Relaxed surfaces of HfSiO4 (I41/a)

Miller indices refer to the conventional cell with roughly a = 4.7 Å, c = 10.4 Å. A slab's termination, or an adsorbate's site, needn't be the most stable one. Unless it was free, the lattice is the bulk crystal's, which may come from another functional.

A (001) slab (4 Hf, 16 O and 4 Si atoms), relaxed in r2SCAN:
24
Lattice="4.7199 0 0 0 4.7199 0 0 0 24.4673" pbc="T T F"
O 1.156 2.597 7.466
O 3.564 4.483 7.466
Si 0 3.54 8.169
Hf 2.36 1.18 8.374
O 3.913 2.365 9.048
O 0.807 4.715 9.048
O 3.12 0.066 10.146
O 1.6 2.294 10.146
Hf 0 1.18 10.922
Si 2.36 3.54 10.917
O 3.594 2.789 11.718
O 1.126 4.291 11.718
O 3.594 0.429 12.749
O 1.126 1.931 12.749
Hf 0 3.54 13.546
Si 2.36 1.18 13.55
O 3.12 2.426 14.321
O 1.6 4.654 14.321
O 3.913 0.005 15.42
O 0.807 2.355 15.42
Hf 2.36 3.54 16.093
Si 0 1.18 16.298
O 1.156 0.237 17.002
O 3.564 2.123 17.002
